Relaxed crystal structures

GeTeS (I4/mmm), relaxed in r2SCAN+rVV10:
{"group": "I4/mmm", "cell": {"a": 3.773, "c": 22.96}, "sites": [["Ge", "4e", 0, 0, 0.1975], ["Te", "4e", 0, 0, 0.0563], ["S", "4e", 0, 0, 0.3012]]}

GeTeS (Pmmn), relaxed in r2SCAN+rVV10:
{"group": "Pmmn", "origin": 2, "cell": {"a": 3.943, "b": 3.648, "c": 11.356}, "sites": [["Ge", "2a", 0.25, 0.25, 0.2765], ["S", "2b", 0.25, 0.75, 0.3959], ["Te", "2b", 0.25, 0.75, 0.8738]]}

GeTeS (Cc), relaxed in r2SCAN+rVV10:
{"group": "Cc", "cell": {"a": 8.292, "b": 8.779, "c": 6.609, "beta": 133.21}, "sites": [["Ge", "4a", 0, 0.8628, 0], ["Te", "4a", 0.8617, 0.8771, 0.2517], ["S", "4a", 0.3648, 0.8551, 0.2544]]}

GeTeS (P-4), relaxed in r2SCAN+rVV10:
{"group": "P-4", "cell": {"a": 5.877, "c": 9.911}, "sites": [["Ge", "1a", 0, 0, 0], ["Ge", "1d", 0.5, 0.5, 0.5], ["Ge", "2g", 0, 0.5, 0.2225], ["S", "4h", 0.2195, 0.2546, 0.106], ["Te", "4h", 0.2558, 0.7742, 0.3572]]}

GeTeS (P-4), relaxed in r2SCAN+rVV10:
{"group": "P-4", "cell": {"a": 5.84, "c": 59.852}, "sites": [["Ge", "1a", 0, 0, 0], ["Ge", "2g", 0, 0.5, 0.0357], ["Ge", "2f", 0.5, 0.5, 0.0715], ["Ge", "2g", 0, 0.5, 0.8928], ["Ge", "2e", 0, 0, 0.1429], ["Ge", "2g", 0, 0.5, 0.1787], ["Ge", "2f", 0.5, 0.5, 0.2158], ["Ge", "2g", 0, 0.5, 0.7377], ["Ge", "2e", 0, 0, 0.3096], ["Ge", "2g", 0, 0.5, 0.3572], ["Ge", "2f", 0.5, 0.5, 0.4048], ["Ge", "2g", 0, 0.5, 0.5476], ["Ge", "1b", 0, 0, 0.5], ["S", "4h", 0.2225, 0.25, 0.0179], ["S", "4h", 0.25, 0.7225, 0.0536], ["S", "4h", 0.7225, 0.75, 0.0894], ["S", "4h", 0.75, 0.2227, 0.1251], ["S", "4h", 0.2225, 0.249, 0.1609], ["S", "4h", 0.2533, 0.7216, 0.1965], ["Te", "4h", 0.7755, 0.7558, 0.2384], ["Te", "4h", 0.7497, 0.2771, 0.286], ["Te", "4h", 0.276, 0.2495, 0.3335], ["Te", "4h", 0.2501, 0.776, 0.381], ["Te", "4h", 0.7761, 0.75, 0.4286], ["Te", "4h", 0.75, 0.2761, 0.4762]]}

GeTeS (C2/c), relaxed in r2SCAN+rVV10:
{"group": "C2/c", "cell": {"a": 15.215, "b": 5.66, "c": 8.925, "beta": 108.52}, "sites": [["Ge", "8f", 0.2843, 0.1899, 0.1422], ["S", "8f", 0.3333, 0.4829, 0.3172], ["Te", "8f", 0.4279, 0.9735, 0.1117]]}

GeTeS (P-3m1), relaxed in r2SCAN+rVV10:
{"group": "P-3m1", "cell": {"a": 3.554, "c": 12.947}, "sites": [["Te", "2d", "1/3", "2/3", 0.1323], ["Ge", "2c", 0, 0, 0.2859], ["S", "2d", "1/3", "2/3", 0.6125]]}

GeTeS (I-42d), relaxed in r2SCAN+rVV10:
{"group": "I-42d", "cell": {"a": 12.195, "c": 19.649}, "sites": [["Ge", "16e", 0.0711, 0.1254, 0.0632], ["Ge", "16e", 0.8996, 0.1225, 0.5678], ["S", "8d", 0.1652, 0.25, 0.125], ["S", "8c", 0, 0, 0.1341], ["S", "16e", 0.2111, 0.0438, 0.0074], ["Te", "8d", 0.7377, 0.25, 0.125], ["Te", "8c", 0, 0, 0.6565], ["Te", "16e", 1.0403, 0.2481, 0.51]]}

GeTeS (P21/c), relaxed in r2SCAN+rVV10:
{"group": "P2_1/c", "cell": {"a": 6.791, "b": 17.774, "c": 12.157, "beta": 90.9}, "sites": [["Ge", "4e", 0.3537, 0.1453, 0.2232], ["Ge", "4e", 0.1941, 0.1503, 0.7817], ["Ge", "4e", 0.8632, 0.0133, 0.7128], ["Ge", "4e", 0.7025, 0.3078, 0.2782], ["Te", "4e", 0.7263, 0.1721, 0.2045], ["Te", "4e", 0.2722, 0.0291, 0.1002], ["Te", "4e", 0.222, 0.0992, 0.4121], ["Te", "4e", 0.167, 0.2555, 0.1236], ["S", "4e", 0.4492, 0.3248, 0.3935], ["S", "4e", 0.9427, 0.3389, 0.3986], ["S", "4e", 0.7041, 0.3876, 0.137], ["S", "4e", 0.1918, 0.4665, 0.2139]]}

GeTeS (P21/c), relaxed in r2SCAN+rVV10:
{"group": "P2_1/c", "cell": {"a": 7.697, "b": 16.453, "c": 12.058, "beta": 91.02}, "sites": [["Ge", "4e", 0.3309, 0.1587, 0.2256], ["Ge", "4e", 0.1514, 0.1497, 0.7694], ["Ge", "4e", 0.8218, 0.9897, 0.68], ["Ge", "4e", 0.6398, 0.3104, 0.2656], ["S", "4e", 0.6161, 0.1798, 0.2127], ["S", "4e", 0.2688, 0.0392, 0.147], ["S", "4e", 0.2417, 0.1313, 0.3967], ["S", "4e", 0.1801, 0.2558, 0.1379], ["Te", "4e", 0.4088, 0.3493, 0.4083], ["Te", "4e", 0.899, 0.3252, 0.4025], ["Te", "4e", 0.6372, 0.3964, 0.0865], ["Te", "4e", 0.152, 0.488, 0.1652]]}

GeTeS (P21/c), relaxed in r2SCAN+rVV10:
{"group": "P2_1/c", "cell": {"a": 6.775, "b": 17.382, "c": 12.016, "beta": 89.61}, "sites": [["Ge", "4e", 0.3684, 0.1513, 0.2044], ["Ge", "4e", 0.2084, 0.1642, 0.7644], ["Ge", "4e", 0.8618, 1.0032, 0.706], ["Ge", "4e", 0.7038, 0.2937, 0.2621], ["S", "4e", 0.6976, 0.173, 0.198], ["Te", "4e", 0.2782, 0.0278, 0.0963], ["Te", "4e", 0.2348, 0.1202, 0.4001], ["S", "4e", 0.2066, 0.2508, 0.126], ["S", "4e", 0.4528, 0.3104, 0.3834], ["S", "4e", 0.9476, 0.3226, 0.3793], ["Te", "4e", 0.6951, 0.3847, 0.0953], ["Te", "4e", 0.2391, 0.4746, 0.1885]]}

GeTeS (Cc), relaxed in r2SCAN+rVV10:
{"group": "Cc", "cell": {"a": 8.391, "b": 24.77, "c": 6.802, "beta": 128}, "sites": [["Ge", "4a", 0, 0.87, 0], ["Ge", "4a", 0.0752, 0.0159, 0.2109], ["Ge", "4a", 0.8898, 0.7366, 0.793], ["S", "4a", 0.2878, -0.0051, 0.1261], ["S", "4a", 0.1904, 0.7512, 0.8787], ["S", "4a", 0.8177, 0.7983, 0.9669], ["Te", "4a", -0.0559, 0.8865, 0.5823], ["Te", "4a", 0.3607, 0.8579, 0.4215], ["Te", "4a", 0.7879, 0.9454, 0.0119]]}

GeTeS (P21/c), relaxed in r2SCAN+rVV10:
{"group": "P2_1/c", "cell": {"a": 6.467, "b": 4.705, "c": 11.902, "beta": 101.38}, "sites": [["Ge", "4e", -0.0058, -0.0053, 0.1374], ["Te", "4e", 0.2542, 0.7505, 0.0288], ["S", "4e", 0.2164, 0.2477, 0.2695]]}

GeTeS (P21/c), relaxed in r2SCAN+rVV10:
{"group": "P2_1/c", "cell": {"a": 17.264, "b": 6.736, "c": 12.983, "beta": 112.31}, "sites": [["Ge", "4e", 0.0606, 0.1172, 0.9453], ["Ge", "4e", 0.4118, 0.6283, 0.9562], ["Ge", "4e", 0.233, 0.4899, 0.008], ["Ge", "4e", 0.2677, 0.9905, 0.0055], ["Te", "4e", 0.0899, 0.0206, 0.1507], ["Te", "4e", 0.5009, 0.4995, 0.1544], ["Te", "4e", 0.0715, 0.5038, 0.921], ["Te", "4e", 0.3832, 1.0071, 0.9264], ["S", "4e", 0.1437, 0.9764, 0.8649], ["S", "4e", 0.2873, 0.4704, 0.8777], ["S", "4e", 0.2744, 0.2337, 0.1256], ["S", "4e", 0.2916, 0.7373, 0.1262]]}

GeTeS (P21/c), relaxed in r2SCAN:
{"group": "P2_1/c", "cell": {"a": 6.836, "b": 17.56, "c": 12.55, "beta": 89.98}, "sites": [["Ge", "4e", 0.3606, 0.1526, 0.2017], ["Ge", "4e", 0.2125, 0.1596, 0.7559], ["Ge", "4e", 0.8538, 0.0024, 0.7044], ["Ge", "4e", 0.7141, 0.3087, 0.2567], ["Te", "4e", 0.7302, 0.1767, 0.1684], ["Te", "4e", 0.2525, 0.0303, 0.1022], ["Te", "4e", 0.2597, 0.1188, 0.3952], ["S", "4e", 0.1959, 0.2524, 0.1282], ["S", "4e", 0.4579, 0.3161, 0.3692], ["S", "4e", 0.9594, 0.3325, 0.3698], ["S", "4e", 0.6971, 0.397, 0.1294], ["Te", "4e", 0.2261, 0.475, 0.1734]]}

GeTeS (P-1), relaxed in r2SCAN+rVV10:
{"group": "P-1", "cell": {"a": 6.771, "b": 7.325, "c": 16.311, "alpha": 85.32, "beta": 78.29, "gamma": 62.46}, "sites": [["Ge", "2i", 0.029, 0.2568, 0.2328], ["Ge", "2i", 0.1602, 0.8297, 0.5614], ["Ge", "2i", 0.334, 0.4997, 0.089], ["Ge", "2i", 0.4685, 0.7797, 0.7337], ["Te", "2i", 0.0718, 0.4683, 0.8809], ["Te", "2i", 0.1372, 0.7877, 0.4085], ["Te", "2i", 0.3424, 0.8086, 0.0015], ["Te", "2i", 0.43, 0.2404, 0.4279], ["S", "2i", 0.0942, 0.9758, 0.7754], ["S", "2i", 0.0976, 0.5868, 0.6425], ["S", "2i", 0.4027, 0.0426, 0.2079], ["S", "2i", 0.4211, 0.5341, 0.2121]]}
